Relaxed structures: Fm-3m SnTe(100) on Fm-3m PbTe(100)

1 cell of SnTe(100) on 1 of PbTe(100), with [01-1] along [011]; the film is strained by +2.7% and +2.7% in the plane and −0.3% along its normal. The learned potential PET-MAD placed the film on the substrate, for up to three pairs of terminations. DFT then relaxed up to 6 Å on each side of the interface, with the rest of the substrate held and the rest of the film rigid, and the same atoms of each slab alone.

The interface (7 Pb, 7 Sn and 14 Te atoms), relaxed in r2SCAN+rVV10:
28
Lattice="4.6017 0 0 0 4.6017 0 0 0 56" pbc="T T F"
Te 2.296 2.303 7.147
Pb 4.596 0.011 7.297
Pb 2.304 2.302 10.269
Te 0 4.597 10.368
Pb 0 0 13.661
Te 2.301 2.301 13.661
Te 0 0 16.915
Pb 2.301 2.301 16.915
Pb 0 0 20.169
Te 2.301 2.301 20.169
Pb 2.318 2.307 23.428
Te 0.014 4.591 23.403
Pb 0.028 0.016 26.656
Te 2.326 2.281 26.668
Sn 2.341 2.412 29.87
Te 0.029 4.537 29.878
Sn 0.04 0.116 33.04
Te 2.336 2.263 33.011
Sn 2.34 2.297 36.186
Te 0.039 4.598 36.186
Te 2.34 2.297 39.344
Sn 0.039 4.598 39.344
Sn 2.34 2.297 42.503
Te 0.039 4.598 42.503
Sn 0.042 0.005 45.801
Te 2.306 2.196 45.756
Sn 2.332 2.445 48.735
Te 4.601 4.456 48.806

The strained slab of Fm-3m SnTe(100) alone (7 Sn and 7 Te atoms), relaxed in r2SCAN+rVV10:
14
Lattice="4.6017 0 0 0 4.6017 0 0 0 32" pbc="T T F"
Te 0.03 4.535 6.536
Sn 2.34 2.513 6.649
Sn 0.04 0.077 9.528
Te 2.335 2.251 9.596
Te 0.046 0.051 12.838
Sn 2.347 2.351 12.838
Sn 0.046 0.051 15.997
Te 2.347 2.351 15.997
Te 0.046 0.051 19.156
Sn 2.347 2.351 19.156
Te 2.313 2.25 22.409
Sn 0.049 0.059 22.454
Sn 2.339 2.499 25.388
Te 0.006 4.51 25.459
